Relaxed surfaces of Ir3Ta2Zn2 (I4/mmm)

Miller indices refer to the conventional cell with roughly a = 2.9 Å, c = 24.5 Å. A slab's termination, or an adsorbate's site, needn't be the most stable one. Unless it was free, the lattice is the bulk crystal's, which may come from another functional.

A (001) slab (Ir3Ta2Zn2), relaxed in r2SCAN:
7
Lattice="2.9195 0 0 0 2.9195 0 0 0 25.544" pbc="T T F"
Zn 0 0 7.503
Ir 1.46 1.46 9.081
Ta 0 0 10.872
Ir 1.46 1.46 12.772
Ta 0 0 14.672
Ir 1.46 1.46 16.463
Zn 0 0 18.041

A (001) slab with CO added as an adsorbate (CIr15OTa10Zn10), relaxed in r2SCAN with the first 20 atoms held:
37
Lattice="2.9195 5.839 0 -5.839 2.9195 0 0 0 25.544" pbc="T T F"
Zn 0 0 6.253
Zn -2.92 2.92 6.253
Zn 0 2.92 6.253
Zn -2.92 5.839 6.253
Zn 0 5.839 6.253
Ir -1.46 1.46 7.831
Ir -4.379 4.379 7.831
Ir -1.46 4.379 7.831
Ir 1.46 4.379 7.831
Ir -1.46 7.299 7.831
Ta 0 0 9.622
Ta -2.92 2.92 9.622
Ta 0 2.92 9.622
Ta -2.92 5.839 9.622
Ta 0 5.839 9.622
Ir -1.46 1.46 11.522
Ir -4.379 4.379 11.522
Ir -1.46 4.379 11.522
Ir 1.46 4.379 11.522
Ir -1.46 7.299 11.522
Ta 0 0.001 13.424
Ta -2.916 2.917 13.418
Ta 0.003 2.923 13.418
Ta -2.923 5.836 13.418
Ta -0.003 5.843 13.418
Ir -1.44 1.446 15.209
Ir -4.394 4.36 15.209
Ir -1.459 4.38 15.197
Ir 1.474 4.4 15.208
Ir -1.48 7.314 15.208
Zn -2.9 2.908 16.772
Zn 0.012 2.939 16.772
Zn -2.932 5.821 16.773
Zn -0.019 5.852 16.773
Zn 0 0.003 16.893
C -2.92 8.735 18.891
O -2.917 8.709 20.028

A (001) slab with CO added as an adsorbate (CIr15OTa10Zn10), relaxed in r2SCAN with the first 20 atoms held:
37
Lattice="2.9195 5.839 0 -5.839 2.9195 0 0 0 25.544" pbc="T T F"
Zn 0 0 6.253
Zn -2.92 2.92 6.253
Zn 0 2.92 6.253
Zn -2.92 5.839 6.253
Zn 0 5.839 6.253
Ir -1.46 1.46 7.831
Ir -4.379 4.379 7.831
Ir -1.46 4.379 7.831
Ir 1.46 4.379 7.831
Ir -1.46 7.299 7.831
Ta 0 0 9.622
Ta -2.92 2.92 9.622
Ta 0 2.92 9.622
Ta -2.92 5.839 9.622
Ta 0 5.839 9.622
Ir -1.46 1.46 11.522
Ir -4.379 4.379 11.522
Ir -1.46 4.379 11.522
Ir 1.46 4.379 11.522
Ir -1.46 7.299 11.522
Ta -2.92 2.92 13.395
Ta 0.028 2.943 13.433
Ta -2.891 5.829 13.416
Ta -0.029 5.849 13.416
Ta 2.891 5.815 13.433
Ir -1.445 1.466 15.162
Ir -4.394 4.373 15.162
Ir -1.448 4.363 15.227
Ir 1.46 4.379 15.231
Ir -1.471 7.315 15.227
Zn -2.92 2.92 16.778
Zn -2.935 5.804 16.774
Zn 0.016 5.874 16.774
Zn -0.002 0.009 16.869
Zn 0.002 2.91 16.869
C 0 1.46 18.649
O 0 1.46 19.798
